Relaxed structures: Pm-3m KMgF3(100) on I4/mmm BaO2(001)

1 cell of KMgF3(100) on 1 of BaO2(001), with [001] along [100]; the film is strained by −4.0% and −4.0% in the plane and +2.9% along its normal. The learned potential PET-MAD placed the film on the substrate, for up to three pairs of terminations. DFT then relaxed up to 6 Å on each side of the interface, with the rest of the substrate held and the rest of the film rigid, and the same atoms of each slab alone.

The interface (6 Ba, 15 F, 5 K, 5 Mg and 12 O atoms), relaxed in r2SCAN+rVV10:
43
Lattice="3.7904 0 0 0 3.7904 0 0 0 51.84" pbc="T T F"
O 3.787 3.781 6.527
Ba 1.89 1.881 7.286
O 3.784 3.783 8.021
O 1.892 1.896 9.924
Ba 3.787 3.784 10.666
O 1.895 1.895 11.403
O 0 0 13.319
Ba 1.895 1.895 14.064
O 0 0 14.809
O 1.895 1.895 16.726
Ba 0 0 17.471
O 1.895 1.895 18.216
O 0 0 20.132
Ba 1.895 1.893 20.862
O 3.79 0.002 21.615
O 1.886 1.913 23.485
Ba 0.001 3.788 24.316
O 1.904 1.883 24.948
F 1.889 0.01 26.992
Mg 1.89 1.905 27.023
F 3.785 1.907 26.991
K 3.785 0.009 29.029
F 1.89 1.905 29.043
F 1.89 0.01 31.074
Mg 1.89 1.905 31.076
F 3.785 1.905 31.074
K 3.785 0.01 33.111
F 1.89 1.905 33.111
F 1.89 0.01 35.142
Mg 1.89 1.905 35.142
F 3.785 1.905 35.142
K 3.785 0.01 37.173
F 1.89 1.905 37.173
F 1.89 0.01 39.205
Mg 1.89 1.905 39.205
F 3.785 1.905 39.205
K 3.78 0.005 41.24
F 1.888 1.904 41.24
F 1.887 0.01 43.274
Mg 1.888 1.906 43.283
F 3.783 1.905 43.277
K 3.785 0.009 45.283
F 1.888 1.905 45.315

The strained slab of Pm-3m KMgF3(100) alone (15 F, 5 K and 5 Mg atoms), relaxed in r2SCAN+rVV10:
25
Lattice="3.7904 0 0 0 3.7904 0 0 0 32" pbc="T T F"
F 1.884 0.011 6.813
F 3.782 1.905 6.817
Mg 1.887 1.906 6.947
K 3.784 0.008 8.872
F 1.889 1.904 8.923
F 1.886 0.011 10.942
F 3.785 1.906 10.943
Mg 1.891 1.906 10.953
K 3.784 0.01 12.983
F 1.889 1.905 12.983
F 1.889 0.01 15.014
Mg 1.889 1.905 15.014
F 3.784 1.905 15.014
K 3.784 0.01 17.045
F 1.889 1.905 17.045
F 1.889 0.01 19.077
Mg 1.889 1.905 19.077
F 3.784 1.905 19.077
K 3.78 0.004 21.112
F 1.887 1.904 21.113
F 1.886 0.01 23.147
F 3.783 1.905 23.149
Mg 1.888 1.905 23.155
K 3.784 0.009 25.156
F 1.888 1.905 25.187

The interface (6 Ba, 15 F, 5 K, 5 Mg and 12 O atoms), relaxed in r2SCAN+rVV10:
43
Lattice="3.7904 0 0 0 3.7904 0 0 0 53.76" pbc="T T F"
O 3.787 3.781 7.296
Ba 1.89 1.881 8.054
O 3.784 3.783 8.789
O 1.892 1.896 10.693
Ba 3.787 3.784 11.434
O 1.895 1.895 12.171
O 0 0 14.088
Ba 1.895 1.895 14.833
O 0 0 15.578
O 1.895 1.895 17.494
Ba 0 0 18.239
O 1.895 1.895 18.984
O 0 0 20.901
Ba 1.895 1.893 21.637
O 0.001 0.003 22.379
O 1.899 1.906 24.282
Ba 0.002 0.007 25.05
O 1.899 1.903 25.754
F 0.009 0.021 28.059
K 1.905 1.917 28.212
Mg 0.01 0.023 30.116
F 1.905 0.023 30.148
F 0.01 1.918 30.148
F 0.01 0.023 32.167
K 1.905 1.918 32.179
Mg 0.01 0.024 34.205
F 1.905 0.024 34.205
F 0.01 1.92 34.205
F 0.01 0.024 36.236
K 1.905 1.92 36.236
Mg 0.01 0.024 38.268
F 1.905 0.024 38.268
F 0.01 1.92 38.268
F 0.01 0.024 40.299
K 1.905 1.92 40.299
Mg 0.011 0.027 42.329
F 1.905 0.025 42.341
F 0.007 1.921 42.339
F 0.009 0.025 44.359
K 1.905 1.92 44.413
Mg 0.007 0.025 46.334
F 1.902 0.024 46.464
F 0.005 1.92 46.466

The strained slab of Pm-3m KMgF3(100) alone (15 F, 5 K and 5 Mg atoms), relaxed in r2SCAN+rVV10:
25
Lattice="3.7904 0 0 0 3.7904 0 0 0 32" pbc="T T F"
F 0.01 0.028 6.818
K 1.906 1.923 6.851
Mg 0.01 0.028 8.843
F 1.905 0.028 8.856
F 0.01 1.923 8.857
F 0.011 0.028 10.887
K 1.907 1.922 10.891
Mg 0.012 0.028 12.926
F 1.907 0.028 12.926
F 0.012 1.924 12.926
F 0.012 0.028 14.957
K 1.907 1.924 14.957
Mg 0.012 0.028 16.988
F 1.907 0.028 16.988
F 0.012 1.924 16.988
F 0.012 0.028 19.02
K 1.907 1.924 19.02
Mg 0.012 0.031 21.049
F 1.907 0.029 21.061
F 0.009 1.925 21.059
F 0.01 0.029 23.08
K 1.906 1.924 23.134
Mg 0.009 0.029 25.054
F 1.903 0.028 25.185
F 0.007 1.924 25.187
